Relaxed crystal structures

Mn2CuAl (Fm-3m), relaxed in r2SCAN:
{"group": "Fm-3m", "cell": {"a": 6.011}, "sites": [["Mn", "8c", 0.25, 0.25, 0.25], ["Cu", "4b", 0.5, 0.5, 0.5], ["Al", "4a", 0, 0, 0]]}

Mn2CuAl (P4/mmm), relaxed in r2SCAN:
{"group": "P4/mmm", "cell": {"a": 2.704, "c": 7.493}, "sites": [["Mn", "2h", 0.5, 0.5, 0.2601], ["Cu", "1b", 0, 0, 0.5], ["Al", "1a", 0, 0, 0]]}

Mn3AlB (Pm-3m), relaxed in r2SCAN:
{"group": "Pm-3m", "cell": {"a": 4.026}, "sites": [["Mn", "3c", 0, 0.5, 0.5], ["Al", "1a", 0, 0, 0], ["B", "1b", 0.5, 0.5, 0.5]]}

Mn2Ir2Al (I4/mmm), relaxed in r2SCAN:
{"group": "I4/mmm", "cell": {"a": 3.007, "c": 15.376}, "sites": [["Al", "2a", 0, 0, 0], ["Mn", "4e", 0, 0, 0.1991], ["Ir", "4e", 0, 0, 0.4033]]}

Mn2Pt2Al (I4/mmm), relaxed in r2SCAN:
{"group": "I4/mmm", "cell": {"a": 2.856, "c": 18.022}, "sites": [["Al", "2a", 0, 0, 0], ["Mn", "4e", 0, 0, 0.1976], ["Pt", "4e", 0, 0, 0.408]]}

Mn2Pd2Al (I4/mmm), relaxed in r2SCAN:
{"group": "I4/mmm", "cell": {"a": 3.14, "c": 14.704}, "sites": [["Al", "2a", 0, 0, 0], ["Mn", "4e", 0, 0, 0.2028], ["Pd", "4e", 0, 0, 0.4024]]}

Mn4Ir3Al (P4/mmm), relaxed in r2SCAN:
{"group": "P4/mmm", "cell": {"a": 3.055, "c": 11.852}, "sites": [["Al", "1a", 0, 0, 0], ["Ir", "2h", 0.5, 0.5, 0.1254], ["Mn", "2g", 0, 0, 0.2553], ["Mn", "2h", 0.5, 0.5, 0.3721], ["Ir", "1b", 0, 0, 0.5]]}

Mn2Ir3Al2 (I4/mmm), relaxed in r2SCAN:
{"group": "I4/mmm", "cell": {"a": 2.998, "c": 21.369}, "sites": [["Ir", "2a", 0, 0, 0], ["Ir", "4e", 0, 0, 0.1399], ["Mn", "4e", 0, 0, 0.2854], ["Al", "4e", 0, 0, 0.4282]]}

Mn2Rh2Al (I4/mmm), relaxed in r2SCAN:
{"group": "I4/mmm", "cell": {"a": 3.015, "c": 15.133}, "sites": [["Al", "2a", 0, 0, 0], ["Mn", "4e", 0, 0, 0.2001], ["Rh", "4e", 0, 0, 0.4026]]}

Mn2Ru2Al (I4/mmm), relaxed in r2SCAN:
{"group": "I4/mmm", "cell": {"a": 2.941, "c": 15.672}, "sites": [["Al", "2a", 0, 0, 0], ["Mn", "4e", 0, 0, 0.1939], ["Ru", "4e", 0, 0, 0.4028]]}

Mn2Ru2Al (I4/mmm), relaxed in r2SCAN:
{"group": "I4/mmm", "cell": {"a": 2.994, "c": 15.054}, "sites": [["Al", "2a", 0, 0, 0], ["Mn", "4e", 0, 0, 0.1954], ["Ru", "4e", 0, 0, 0.4003]]}
